Relaxed point defects in SnSrCa2Te4 (I4/mmm)

Each is one defect in a periodic cell, named by the atoms that it adds and removes. Nearby atoms may have rearranged, and its site needn't be the most stable one. Unless it was free, the lattice is the bulk crystal's, which may come from another functional.

One Te vacancy (Ca12Sn6Sr6Te23, charge +2), relaxed in r2SCAN+rVV10:
47
Lattice="3.2166 -9.6497 -6.4536 3.2166 9.6497 -6.4536 9.6497 -3.2166 6.4536" pbc="T T T"
Ca 6.423 -3.479 -9.712
Te 6.417 -3.187 -6.533
Sn 9.611 -3.225 -6.488
Te 9.616 0 -6.509
Te 6.431 3.184 -6.526
Te 3.224 -6.425 -6.44
Sr 6.443 -6.431 -6.444
Te 9.652 -6.43 -6.448
Te 12.859 -3.213 -6.434
Sr 12.864 0.006 -6.441
Te 3.212 6.425 -6.445
Sr 6.429 6.431 -6.449
Sr 6.427 -0.003 -6.288
Te 9.782 -9.645 -3.263
Ca 3.209 -6.168 -3.252
Te 9.528 -3.216 -3.293
Ca 12.578 -3.217 -3.262
Te 3.195 -3.121 -3.293
Te 3.26 3.124 -3.296
Te 9.659 3.218 -3.302
Ca 6.717 -9.641 -3.246
Te 6.356 -6.488 -3.173
Ca 9.636 -6.429 -3.219
Te 12.906 -6.361 -3.176
Ca 6.377 -3.225 -3.219
Te 12.897 -0.062 -3.171
Ca 3.241 0 -3.193
Ca 9.645 0.013 -3.218
Ca 6.462 3.219 -3.227
Ca 12.841 3.189 -3.225
Ca 9.617 6.419 -3.203
Te 6.351 6.491 -3.176
Te 6.434 -0.002 -3.108
Te 12.879 -3.217 -0.065
Sn 6.428 -6.425 -0.007
Te 9.648 -6.426 0.008
Sn 12.841 -6.412 -0.047
Te 6.426 -3.217 0.025
Sr 9.636 -3.214 0.015
Te 3.222 0 0.036
Sn 6.466 0 0.02
Te 9.672 -0.003 0.013
Sn 12.858 -0.02 -0.039
Sr 9.642 3.215 -0.014
Ca 9.71 0.036 3.234
Te 9.647 -3.216 3.399
Sn 9.647 -3.214 6.334

One Te vacancy (Ca12Sn6Sr6Te23, charge -2, atomic moments summing to 0.9 μB), relaxed in r2SCAN+rVV10:
47
Lattice="3.2166 -9.6497 -6.4536 3.2166 9.6497 -6.4536 9.6497 -3.2166 6.4536" pbc="T T T"
Sn 6.441 -0.002 -10.029
Ca 6.376 -3.245 -9.766
Sr 6.41 -0.005 -6.641
Sr 6.401 -6.448 -6.513
Te 6.365 -3.227 -6.536
Sn 9.754 -3.204 -6.529
Te 12.769 -3.22 -6.51
Te 9.644 0.011 -6.516
Te 6.465 3.219 -6.533
Te 9.662 -9.652 -3.355
Ca 6.446 -9.609 -3.34
Ca 3.244 -6.41 -3.317
Ca 9.644 -6.433 -3.274
Ca 12.857 -3.257 -3.29
Te 3.233 -3.215 -3.334
Ca 6.435 -3.195 -3.311
Te 9.647 -3.209 -3.333
Ca 3.167 -0.002 -3.301
Te 6.421 0.009 -3.294
Ca 9.658 0.001 -3.276
Te 3.233 3.211 -3.342
Ca 6.434 3.221 -3.306
Te 9.649 3.218 -3.342
Te 12.807 -6.496 -3.22
Te 6.458 -6.383 -3.225
Te 12.86 0.02 -3.231
Te 6.416 6.434 -3.234
Sr 9.673 -9.668 -0.055
Sn 12.872 -6.493 -0.062
Sn 6.432 -6.432 -0.068
Te 9.611 -6.439 -0.051
Sr 3.181 -3.199 -0.053
Te 6.423 -3.216 -0.065
Te 12.86 -3.217 -0.065
Te 3.311 0.002 -0.091
Sn 6.323 -0.006 -0.102
Te 9.713 0.022 -0.062
Sn 12.835 0.056 -0.076
Te 6.428 3.223 -0.067
Te 12.87 -9.607 -0.04
Sr 9.656 -3.207 -0.004
Sr 9.671 3.234 -0.047
Te 12.856 3.173 -0.04
Ca 9.65 -6.382 3.213
Ca 6.469 -3.209 3.205
Ca 9.652 -0.066 3.203
Te 9.639 -3.224 3.279

One Te vacancy (Ca12Sn6Sr6Te23, charge +1, atomic moments summing to 0.2 μB), relaxed in r2SCAN+rVV10:
47
Lattice="3.2166 -9.6497 -6.4536 3.2166 9.6497 -6.4536 9.6497 -3.2166 6.4536" pbc="T T T"
Sn 6.42 0.001 -12.764
Ca 6.423 -3.343 -9.702
Sr 6.434 -6.433 -6.456
Te 6.422 -3.202 -6.5
Sn 9.619 -3.222 -6.471
Te 9.629 0.001 -6.503
Te 6.431 3.201 -6.503
Te 3.215 -6.422 -6.439
Te 12.854 -3.212 -6.444
Sr 6.426 0 -6.446
Te 3.212 6.42 -6.435
Ca 6.571 -9.651 -3.26
Te 9.707 -9.642 -3.288
Te 3.217 -3.181 -3.292
Te 9.609 -3.22 -3.28
Ca 12.732 -3.211 -3.259
Te 3.245 3.186 -3.296
Te 9.659 3.215 -3.3
Te 6.385 -6.468 -3.175
Ca 9.64 -6.427 -3.225
Te 12.876 -6.397 -3.174
Ca 3.206 -6.303 -3.249
Ca 6.414 -3.216 -3.233
Ca 3.22 0.002 -3.211
Te 6.427 0.001 -3.181
Ca 9.642 0.003 -3.232
Te 12.873 -0.027 -3.174
Ca 6.451 3.215 -3.243
Ca 12.857 3.217 -3.222
Ca 9.647 6.426 -3.212
Te 6.386 6.463 -3.174
Sr 9.646 -9.645 -0.001
Sn 6.426 -6.427 -0.008
Te 9.646 -6.43 0.003
Sn 12.841 -6.421 -0.028
Sr 3.213 -3.215 -0.001
Te 6.429 -3.217 0.006
Sr 9.637 -3.215 0.041
Te 12.869 -3.216 -0.044
Te 3.231 0.001 0.019
Sn 6.446 0.003 -0.007
Te 9.659 -0.003 -0.001
Sn 12.85 -0.01 -0.026
Te 6.431 3.22 -0.008
Sr 9.643 3.216 -0.013
Ca 9.678 0.005 3.23
Te 9.657 -3.215 3.424

One Te vacancy (Ca12Sn6Sr6Te23, charge -1, atomic moments summing to 0.4 μB), relaxed in r2SCAN+rVV10:
47
Lattice="3.2166 -9.6497 -6.4536 3.2166 9.6497 -6.4536 9.6497 -3.2166 6.4536" pbc="T T T"
Sn 6.466 0.202 -10.315
Ca 6.391 -3.237 -9.816
Sr 6.459 0.072 -6.714
Te 12.701 -3.257 -6.553
Te 6.346 -3.153 -6.59
Sr 6.309 -6.403 -6.457
Sn 9.725 -3.206 -6.544
Te 9.685 0.014 -6.545
Te 6.471 3.274 -6.441
Te 3.209 -7.366 -5.98
Ca 12.843 -3.242 -3.38
Ca 6.499 -9.579 -3.343
Te 9.714 -9.647 -3.333
Ca 9.646 -6.425 -3.275
Te 9.657 -3.197 -3.348
Te 3.237 -3.138 -3.334
Ca 6.454 -3.149 -3.32
Ca 3.175 0.034 -3.266
Te 6.416 0.045 -3.333
Ca 9.649 0.015 -3.314
Te 3.184 3.236 -3.297
Ca 6.421 3.25 -3.254
Te 9.639 3.224 -3.34
Te 12.834 -6.51 -3.218
Te 6.468 -6.337 -3.188
Te 12.841 0.036 -3.19
Te 6.394 6.468 -3.232
Ca 3.236 -6.247 -3.107
Te 9.637 -6.478 -0.054
Sn 6.452 -6.416 -0.053
Sn 12.883 -6.292 -0.05
Te 12.881 -3.332 -0.107
Te 6.424 -3.21 -0.08
Te 3.368 0.037 -0.084
Sn 6.337 -0.001 -0.128
Te 9.721 -0.009 -0.101
Sn 12.811 0.122 -0.086
Te 12.835 3.125 -0.065
Te 6.367 3.224 -0.05
Sr 9.616 3.207 -0.06
Sr 9.749 -9.705 -0.021
Sr 9.641 -3.251 -0.044
Sr 3.186 -3.14 -0.035
Ca 9.654 -0.122 3.061
Ca 9.629 -6.387 3.182
Ca 6.461 -3.215 3.179
Te 9.647 -3.238 3.232

One Ca vacancy (Ca11Sn6Sr6Te24, charge -2), relaxed in r2SCAN+rVV10:
47
Lattice="3.2166 -9.6497 -6.4536 3.2166 9.6497 -6.4536 9.6497 -3.2166 6.4536" pbc="T T T"
Te 6.447 -0.089 -9.767
Ca 6.433 -3.236 -9.692
Sn 9.639 -3.21 -6.463
Te 12.861 -3.214 -6.457
Sr 6.433 0.032 -6.515
Te 9.655 -0.007 -6.467
Sn 3.305 3.217 -6.541
Sn 3.233 -9.588 -6.385
Sr 6.398 -6.432 -6.401
Te 9.643 -6.437 -6.448
Sn 3.202 -3.273 -6.379
Te 6.451 -3.21 -6.449
Sr 12.906 0.004 -6.402
Te 6.441 3.215 -6.378
Te 9.648 -9.667 -3.279
Te 9.662 -3.215 -3.293
Te 3.231 -3.126 -3.308
Te 3.228 3.216 -3.261
Te 9.674 3.234 -3.273
Ca 6.396 -9.611 -3.24
Ca 9.659 -6.438 -3.207
Te 12.855 -6.43 -3.188
Ca 6.398 -3.258 -3.242
Ca 12.913 -3.18 -3.238
Ca 3.195 0.017 -3.238
Te 6.418 -0.011 -3.179
Ca 9.63 0.012 -3.219
Te 12.769 -0.002 -3.153
Ca 6.443 3.216 -3.228
Te 6.439 6.442 -3.18
Ca 9.651 6.425 -3.223
Te 6.494 -6.433 -3.149
Te 12.87 -9.65 -0.054
Sn 6.358 -6.437 -0.089
Sr 3.214 -3.25 -0.06
Te 9.662 -6.432 0.007
Te 6.434 -3.218 -0.009
Sr 9.66 -3.217 -0.009
Te 12.872 -3.218 -0.025
Te 3.214 -0.005 0.004
Sn 6.453 0.002 -0.001
Te 9.631 -0.003 0.002
Sr 9.653 3.214 -0.004
Te 12.871 3.217 -0.022
Ca 9.692 -6.471 3.219
Ca 9.651 -0.002 3.234
Te 9.617 -3.226 3.258

One Sn vacancy (Ca12Sn5Sr6Te24, charge -2), relaxed in r2SCAN+rVV10:
47
Lattice="3.2166 -9.6497 -6.4536 3.2166 9.6497 -6.4536 9.6497 -3.2166 6.4536" pbc="T T T"
Te 6.439 -0.007 -9.791
Ca 6.428 -3.174 -9.718
Ca 9.601 -0.011 -9.724
Ca 6.426 3.159 -9.722
Sr 6.406 -6.453 -6.465
Te 3.219 -6.385 -6.457
Sn 3.237 -3.285 -6.452
Te 6.375 -3.237 -6.46
Sn 9.758 -3.211 -6.455
Te 3.219 -0.002 -6.459
Sr 6.419 -0.011 -6.508
Te 9.65 0.002 -6.455
Te 6.473 3.216 -6.459
Sr 6.408 6.44 -6.46
Te 12.786 -3.218 -6.444
Te 9.643 -9.651 -3.286
Te 3.238 -3.237 -3.283
Ca 6.435 -3.22 -3.251
Te 9.67 -3.22 -3.278
Te 3.241 3.232 -3.289
Te 9.657 3.212 -3.29
Te 12.845 -6.456 -3.173
Te 6.429 -6.437 -3.171
Ca 9.649 -6.438 -3.217
Ca 12.917 -3.221 -3.228
Ca 3.172 -0.001 -3.236
Te 6.418 -0.008 -3.185
Ca 9.654 -0.007 -3.213
Te 12.849 0.015 -3.177
Ca 6.436 3.211 -3.246
Te 6.444 6.423 -3.174
Sr 9.676 -9.667 0
Sn 6.436 -6.438 -0.004
Te 9.616 -6.442 -0.004
Te 6.433 -3.227 -0.008
Sr 9.667 -3.212 0.046
Te 3.299 -0.007 -0.018
Sn 6.328 -0.012 -0.008
Te 9.711 0.016 -0.003
Sn 12.849 0.062 -0.01
Te 6.436 3.215 -0.005
Sr 9.681 3.231 0.002
Te 12.865 3.162 -0.005
Ca 9.661 -6.384 3.26
Ca 6.487 -3.215 3.263
Te 9.651 -3.218 3.329
Ca 9.659 -0.052 3.255

One interstitial Te atom (Ca12Sn6Sr6Te25, charge -2), loosely relaxed in r2SCAN+rVV10:
49
Lattice="3.2166 -9.6497 -6.4536 3.2166 9.6497 -6.4536 9.6497 -3.2166 6.4536" pbc="T T T"
Te 6.291 0.121 -9.763
Ca 6.431 -3.183 -9.681
Ca 9.282 0.039 -9.707
Te 9.579 -6.235 -6.602
Sn 9.604 -3.205 -6.561
Sn 3.293 3.217 -6.578
Sr 6.441 -6.384 -6.471
Sn 3.263 -3.114 -6.534
Te 9.615 0.087 -6.488
Te 6.61 3.275 -6.498
Te 3.227 6.441 -6.475
Te 12.771 -3.277 -6.45
Te 6.429 -3.168 -6.449
Sn 16.036 -3.215 -6.44
Te 3.234 0.046 -6.383
Sr 6.42 0.052 -6.444
Te 9.608 -3.177 -3.359
Ca 3.248 -6.352 -3.261
Ca 9.632 -0.011 -3.344
Te 12.927 0.1 -3.299
Te 9.694 3.147 -3.285
Te 3.382 3.21 -3.343
Ca 6.502 3.172 -3.274
Te 8.912 -10.122 -3.158
Te 6.407 -6.379 -3.194
Ca 9.593 -6.305 -3.243
Te 3.251 -3.185 -3.243
Ca 6.427 -3.152 -3.224
Ca 12.771 -2.97 -3.225
Ca 3.293 -0.029 -3.203
Te 6.436 0.004 -3.174
Te 6.28 6.323 -3.216
Ca 9.552 6.255 -3.204
Te 13.11 -5.891 -2.966
Te 10.083 -0.168 -0.356
Sr 9.64 -9.691 -0.128
Te 9.74 -6.473 -0.059
Sr 9.665 -3.263 -0.053
Te 12.862 -9.606 -0.041
Sn 6.474 -6.426 -0.012
Sr 3.239 -3.159 0.014
Te 6.463 -3.174 0.018
Te 3.016 0.053 -0.026
Sr 9.642 3.112 0.074
Sn 6.381 0.006 0.425
Te 8.243 1.312 2.197
Ca 9.693 -6.471 3.185
Te 9.592 -3.395 3.242
Ca 10.1 -0.453 3.36

One interstitial Sr atom (Ca12Sn6Sr7Te24, charge +2), loosely relaxed in r2SCAN+rVV10:
49
Lattice="3.2166 -9.6497 -6.4536 3.2166 9.6497 -6.4536 9.6497 -3.2166 6.4536" pbc="T T T"
Te 6.418 -0.037 -9.771
Ca 6.439 -3.255 -9.686
Ca 9.61 -0.02 -9.674
Ca 6.454 3.192 -9.633
Te 9.666 -6.045 -6.563
Te 6.484 -3.257 -6.5
Sn 9.568 -3.048 -6.489
Sr 6.421 -0.054 -6.534
Sn 9.63 3.139 -6.474
Sr 6.443 6.359 -6.459
Sr 6.512 -6.484 -6.425
Sn 3.184 -3.214 -6.385
Sn 15.919 -3.211 -6.438
Te 12.879 -3.083 -6.418
Te 9.652 0.119 -6.426
Sn 3.386 3.2 -6.43
Te 6.588 3.165 -6.435
Te 3.29 6.429 -6.423
Te 3.265 -6.43 -6.348
Sr 12.909 0.123 -6.261
Ca 6.436 -3.257 -3.328
Te 3.257 -3.228 -3.303
Te 9.643 -3.111 -3.284
Ca 3.166 -0.036 -3.316
Te 6.403 -0.031 -3.255
Te 3.331 3.172 -3.253
Te 9.703 3.251 -3.35
Te 6.417 -6.463 -3.176
Te 12.774 -6.507 -3.236
Ca 12.853 -3.208 -3.221
Ca 9.704 0.063 -3.229
Ca 6.504 3.254 -3.249
Te 6.416 6.448 -3.182
Ca 9.621 6.455 -3.226
Te 12.906 0.007 -3.069
Te 9.515 -9.738 -2.936
Ca 9.506 -6.17 -2.925
Sn 5.902 -0.437 -0.485
Sr 9.835 3.445 -0.162
Te 6.418 -3.278 -0.098
Te 3.099 -0.082 -0.094
Te 10.052 0.057 -0.082
Te 12.875 -3.223 -0.027
Sr 9.658 -3.098 0.02
Te 9.738 -6.32 0.126
Sr 7.71 1.28 1.328
Ca 9.709 -6.421 3.284
Te 9.601 -3.221 3.286
Ca 9.916 -0.144 3.505

One interstitial Sr atom (Ca12Sn6Sr7Te24, charge +1, atomic moments summing to 0.5 μB), loosely relaxed in r2SCAN+rVV10:
49
Lattice="3.2166 -9.6497 -6.4536 3.2166 9.6497 -6.4536 9.6497 -3.2166 6.4536" pbc="T T T"
Te 6.421 -0.013 -9.791
Ca 6.439 -3.232 -9.678
Ca 9.657 0.021 -9.642
Sr 6.477 0.004 -6.597
Te 9.693 -6.067 -6.461
Te 6.408 -3.207 -6.482
Te 3.278 -0.01 -6.46
Sr 6.447 6.414 -6.455
Te 3.262 -6.425 -6.366
Sr 6.507 -6.424 -6.4
Sn 3.225 -3.227 -6.436
Sn 15.888 -3.207 -6.448
Te 12.742 -3.097 -6.405
Sn 9.581 -3.023 -6.44
Te 9.703 0.098 -6.407
Sn 3.489 3.198 -6.379
Te 6.641 3.229 -6.424
Te 3.295 6.43 -6.42
Sr 12.926 0.1 -6.21
Te 6.579 0.108 -3.398
Te 3.24 -3.226 -3.315
Ca 6.437 -3.209 -3.287
Te 9.656 -3.124 -3.262
Ca 3.17 -0.023 -3.287
Te 9.725 3.268 -3.27
Te 12.795 -6.506 -3.232
Ca 3.272 -6.433 -3.178
Ca 12.856 -3.215 -3.209
Ca 9.763 0.068 -3.181
Te 3.345 3.191 -3.214
Ca 6.526 3.312 -3.207
Te 6.425 6.494 -3.16
Ca 9.626 6.483 -3.175
Te 6.458 -6.421 -3.129
Ca 9.615 -6.264 -3.034
Te 12.94 0.012 -3.023
Te 9.627 -9.645 -2.912
Sn 5.463 -0.776 -0.895
Sn 6.528 -6.499 0.027
Te 6.484 -3.391 0.024
Sr 9.702 -3.125 0.017
Te 2.818 0.035 0.043
Te 10.125 0.059 0.012
Sr 9.8 3.4 -0.047
Te 9.725 -6.347 0.097
Sr 7.355 0.806 0.833
Ca 9.698 -6.401 3.283
Te 9.617 -3.188 3.293
Ca 9.852 -0.044 3.428

One interstitial Ca atom (Ca13Sn6Sr6Te24, charge +2), loosely relaxed in r2SCAN+rVV10:
49
Lattice="3.2166 -9.6497 -6.4536 3.2166 9.6497 -6.4536 9.6497 -3.2166 6.4536" pbc="T T T"
Te 6.416 -0.045 -9.759
Ca 6.439 -3.258 -9.685
Ca 9.616 -0.021 -9.674
Ca 6.432 3.183 -9.636
Te 9.677 -6.131 -6.531
Te 6.493 -3.257 -6.493
Sn 9.581 -3.083 -6.475
Sr 6.423 -0.05 -6.513
Sn 9.607 3.134 -6.476
Sr 6.45 6.363 -6.457
Sr 6.497 -6.474 -6.432
Te 3.262 -6.437 -6.356
Sn 15.933 -3.214 -6.43
Te 12.891 -3.083 -6.436
Te 9.653 0.097 -6.437
Sn 3.34 3.208 -6.429
Te 6.551 3.168 -6.434
Te 3.295 6.422 -6.428
Te 9.692 3.249 -3.353
Te 12.752 -6.534 -3.272
Ca 6.436 -3.252 -3.313
Te 3.25 -3.231 -3.308
Te 9.647 -3.114 -3.282
Ca 3.176 -0.033 -3.306
Te 3.315 3.178 -3.257
Te 6.397 -6.462 -3.178
Ca 12.852 -3.214 -3.231
Te 6.405 -0.026 -3.22
Ca 9.69 0.059 -3.233
Ca 6.49 3.25 -3.245
Te 6.426 6.443 -3.172
Te 12.881 0.001 -3.088
Te 9.571 -9.693 -3.033
Ca 9.494 -6.182 -2.963
Sn 5.998 -0.379 -0.4
Sr 9.839 3.45 -0.176
Te 6.427 -3.259 -0.08
Te 3.158 -0.073 -0.074
Te 9.957 0.078 -0.059
Te 12.876 -3.223 -0.032
Sr 9.665 -3.103 0.021
Sr 9.686 -9.534 0.149
Sn 12.821 -6.433 0.062
Te 9.718 -6.326 0.104
Ca 7.758 1.338 1.347
Ca 6.416 -3.19 3.221
Ca 9.699 -6.433 3.272
Te 9.613 -3.239 3.293
Ca 9.889 -0.155 3.481

One interstitial Sn atom (Ca12Sn7Sr6Te24, charge +4), loosely relaxed in r2SCAN+rVV10:
49
Lattice="3.2166 -9.6497 -6.4536 3.2166 9.6497 -6.4536 9.6497 -3.2166 6.4536" pbc="T T T"
Te 6.453 -0.011 -9.787
Ca 6.443 -3.235 -9.69
Ca 9.608 -0.03 -9.674
Ca 6.468 3.206 -9.639
Sr 6.401 -0.147 -6.57
Te 6.505 -3.339 -6.48
Sn 15.899 -3.177 -6.475
Te 12.865 -2.987 -6.461
Sn 9.722 3.063 -6.458
Sr 6.478 -6.542 -6.413
Te 3.284 -6.419 -6.378
Sn 3.285 -3.19 -6.426
Sn 9.684 -2.979 -6.393
Te 9.681 0.042 -6.424
Te 6.488 3.063 -6.384
Sn 3.475 3.234 -6.375
Sr 6.375 6.252 -6.41
Te 3.258 6.451 -6.425
Te 9.719 -6.145 -6.341
Ca 6.461 -3.358 -3.349
Te 9.661 -3.067 -3.269
Ca 3.099 -0.005 -3.345
Te 9.679 3.26 -3.274
Te 9.712 -9.566 -3.165
Te 3.29 -3.2 -3.249
Ca 12.888 -3.15 -3.206
Te 6.43 -0.023 -3.233
Ca 9.752 0.101 -3.177
Te 3.342 3.186 -3.23
Ca 6.496 3.277 -3.187
Ca 9.645 6.436 -3.206
Te 6.479 -6.51 -3.128
Te 12.845 -6.397 -3.15
Te 12.906 0.067 -3.066
Te 6.46 6.455 -3.121
Ca 9.673 -6.223 -3.041
Sn 5.669 -0.778 -0.685
Te 6.431 -3.414 -0.05
Te 3.047 -0.14 -0.066
Te 12.873 -3.199 -0.02
Sr 9.679 -3.038 0.019
Sr 9.783 3.478 0.011
Te 9.606 -6.241 0.088
Te 9.9 0.21 0.13
Sr 9.752 -9.428 0.169
Sn 7.276 0.876 0.759
Ca 9.698 -6.356 3.295
Te 9.583 -3.129 3.287
Ca 9.828 0.056 3.404

One interstitial Sn atom (Ca12Sn7Sr6Te24, charge +2), relaxed in r2SCAN+rVV10:
49
Lattice="3.2166 -9.6497 -6.4536 3.2166 9.6497 -6.4536 9.6497 -3.2166 6.4536" pbc="T T T"
Te 6.445 0.004 -9.759
Ca 6.447 -3.222 -9.686
Ca 9.6 -0.004 -9.666
Te 9.617 -6.038 -6.558
Te 6.503 -3.207 -6.468
Sn 15.895 -3.203 -6.468
Sn 9.557 -3.036 -6.471
Te 3.228 0.007 -6.458
Sr 6.413 -0.019 -6.51
Sr 6.402 6.374 -6.451
Te 3.246 -6.416 -6.412
Sr 6.454 -6.434 -6.436
Te 12.893 -3.143 -6.431
Te 9.657 0.132 -6.411
Sn 9.662 3.143 -6.449
Sn 3.382 3.216 -6.413
Te 6.564 3.181 -6.43
Te 3.242 6.451 -6.44
Sr 12.913 0.071 -6.305
Ca 6.457 -3.273 -3.302
Te 3.275 -3.201 -3.27
Te 9.665 -3.145 -3.288
Ca 3.148 -0.009 -3.305
Te 3.285 3.196 -3.26
Te 9.685 3.202 -3.282
Te 6.479 -6.46 -3.157
Ca 3.263 -6.426 -3.209
Ca 12.886 -3.193 -3.21
Te 6.431 -0.001 -3.165
Ca 9.731 0.035 -3.191
Ca 6.469 3.28 -3.244
Ca 9.632 6.363 -3.2
Te 6.419 6.461 -3.177
Te 9.531 -9.817 -3.052
Te 12.895 -6.405 -3.112
Ca 9.673 -6.284 -3.112
Te 12.917 0.023 -3.087
Sn 5.927 -0.464 -0.428
Te 6.414 -3.265 -0.059
Te 3.157 -0.038 -0.064
Te 9.733 -6.385 0.042
Sn 12.845 -6.42 0.033
Sr 9.661 -3.185 0.008
Te 9.976 -0.013 -0.013
Sr 9.728 3.317 -0.005
Sn 7.548 1.172 1.187
Ca 9.701 -6.415 3.257
Te 9.601 -3.201 3.282
Ca 9.784 -0.013 3.345

One interstitial Sn atom (Ca12Sn7Sr6Te24, charge +3, atomic moments summing to 0.6 μB), relaxed in r2SCAN+rVV10:
49
Lattice="3.2166 -9.6497 -6.4536 3.2166 9.6497 -6.4536 9.6497 -3.2166 6.4536" pbc="T T T"
Te 6.434 -0.012 -9.769
Ca 6.438 -3.232 -9.69
Ca 9.594 -0.015 -9.676
Te 9.658 -6.053 -6.459
Te 6.499 -3.258 -6.481
Sn 15.895 -3.194 -6.47
Sr 6.408 -0.068 -6.531
Te 3.226 0.016 -6.473
Sr 6.464 -6.473 -6.426
Te 3.264 -6.413 -6.393
Sn 3.208 -3.205 -6.418
Te 12.875 -3.086 -6.449
Sn 9.597 -3.003 -6.434
Te 9.67 0.097 -6.421
Te 6.547 3.138 -6.41
Sn 9.684 3.111 -6.449
Sn 3.446 3.232 -6.393
Sr 6.4 6.336 -6.441
Te 3.249 6.457 -6.434
Ca 6.452 -3.302 -3.326
Te 3.274 -3.204 -3.28
Te 9.657 -3.116 -3.283
Ca 3.135 -0.01 -3.324
Te 9.683 3.227 -3.285
Ca 3.248 -6.437 -3.199
Te 12.83 -6.439 -3.156
Ca 12.876 -3.185 -3.214
Te 6.432 -0.008 -3.179
Ca 9.736 0.059 -3.182
Te 3.316 3.19 -3.249
Ca 6.485 3.281 -3.215
Ca 9.637 6.4 -3.207
Te 6.436 6.462 -3.151
Te 9.602 -9.701 -3.085
Te 6.461 -6.482 -3.145
Ca 9.644 -6.266 -3.083
Te 12.907 0.032 -3.069
Sn 5.847 -0.574 -0.507
Te 6.426 -3.322 -0.06
Te 3.128 -0.071 -0.066
Sr 9.668 -3.134 0.011
Te 9.991 0.067 0.045
Sr 9.755 3.375 -0.013
Te 9.684 -6.331 0.06
Sr 9.726 -9.522 0.17
Sn 7.475 1.073 1.021
Ca 9.698 -6.399 3.271
Te 9.597 -3.181 3.283
Ca 9.805 -0.003 3.375

One interstitial Sn atom (Ca12Sn7Sr6Te24, charge +1, atomic moments summing to 0.6 μB), loosely relaxed in r2SCAN+rVV10:
49
Lattice="3.2166 -9.6497 -6.4536 3.2166 9.6497 -6.4536 9.6497 -3.2166 6.4536" pbc="T T T"
Te 6.42 0.024 -9.759
Ca 6.447 -3.206 -9.675
Ca 9.582 0.012 -9.668
Te 9.614 -6.085 -6.526
Te 6.449 -3.183 -6.453
Sn 15.896 -3.16 -6.451
Sn 9.573 -3.056 -6.452
Sr 6.428 0.018 -6.523
Te 3.233 -6.385 -6.424
Sr 6.443 -6.405 -6.431
Sn 3.246 -3.17 -6.424
Te 12.793 -3.182 -6.415
Te 3.245 0.018 -6.437
Te 9.665 0.075 -6.418
Sn 3.444 3.245 -6.414
Te 6.615 3.226 -6.437
Te 3.243 6.469 -6.434
Sr 12.908 0.038 -6.302
Te 3.286 -3.168 -3.26
Ca 6.468 -3.242 -3.267
Te 9.67 -3.179 -3.28
Ca 3.178 0.024 -3.256
Te 6.511 0.052 -3.254
Te 3.288 3.219 -3.254
Te 9.709 3.205 -3.257
Ca 3.283 -6.4 -3.209
Ca 9.702 -6.373 -3.162
Ca 12.871 -3.189 -3.196
Ca 9.747 0.022 -3.192
Ca 6.487 3.286 -3.24
Ca 9.634 6.377 -3.182
Te 6.417 6.471 -3.166
Te 6.488 -6.439 -3.147
Te 12.902 -6.395 -3.103
Te 12.944 0.034 -3.087
Te 9.505 -9.784 -3.041
Sn 5.752 -0.589 -0.548
Sn 6.547 -6.518 0.022
Te 9.744 -6.41 0.035
Te 6.46 -3.392 -0.001
Sr 3.219 -3.206 0.009
Sr 9.674 -3.198 0.013
Te 2.914 0.04 -0.004
Te 10.073 -0.04 -0.032
Sr 9.699 3.258 0.041
Sn 7.472 0.982 1.017
Ca 9.706 -6.395 3.261
Te 9.612 -3.173 3.29
Ca 9.742 0.035 3.294

Te in place of one Sr atom (Ca12Sn6Sr5Te25, charge -2), relaxed in r2SCAN+rVV10:
48
Lattice="3.2166 -9.6497 -6.4536 3.2166 9.6497 -6.4536 9.6497 -3.2166 6.4536" pbc="T T T"
Te 7.078 -0.005 -10.325
Ca 6.394 -2.967 -9.488
Ca 6.386 2.949 -9.474
Te 5.503 -0.013 -7.996
Sn 9.446 -3.154 -6.46
Sr 6.419 -6.441 -6.387
Te 9.646 -6.417 -6.424
Te 12.942 -3.235 -6.435
Te 9.536 0.009 -6.445
Sr 12.82 -0.013 -6.396
Sn 9.484 3.131 -6.428
Sn 3.199 3.172 -6.363
Sr 6.389 6.429 -6.395
Te 6.484 -3.255 -6.326
Te 6.501 3.238 -6.308
Te 9.58 -3.23 -3.291
Ca 9.622 0.01 -3.261
Te 9.83 -9.677 -3.22
Ca 9.652 -6.467 -3.2
Te 3.208 -3.298 -3.224
Ca 6.388 -3.209 -3.213
Ca 12.686 -3.224 -3.216
Te 6.449 -0.003 -3.19
Ca 6.463 3.203 -3.196
Te 9.694 3.228 -3.234
Ca 12.888 3.185 -3.204
Te 3.261 3.286 -3.22
Ca 6.768 -9.655 -3.146
Te 6.451 -6.432 -3.1
Te 12.822 -6.438 -3.144
Ca 3.3 -0.004 -3.129
Te 12.813 -0.007 -3.131
Te 6.464 6.419 -3.113
Sn 6.421 -0.004 -0.179
Sr 9.556 -3.227 -0.08
Te 12.844 -9.658 0.02
Te 9.705 -6.449 0.025
Te 6.382 -3.212 0.021
Te 3.406 -0.003 0.013
Te 9.759 -0.012 0.005
Sr 9.633 3.191 0.038
Te 12.836 3.193 0.017
Sn 12.791 -6.429 0.095
Te 12.731 -3.239 0.249
Te 9.723 -3.23 3.15
Ca 6.465 -3.221 3.233
Ca 9.741 0.012 3.246
Sn 9.522 -3.217 6.199
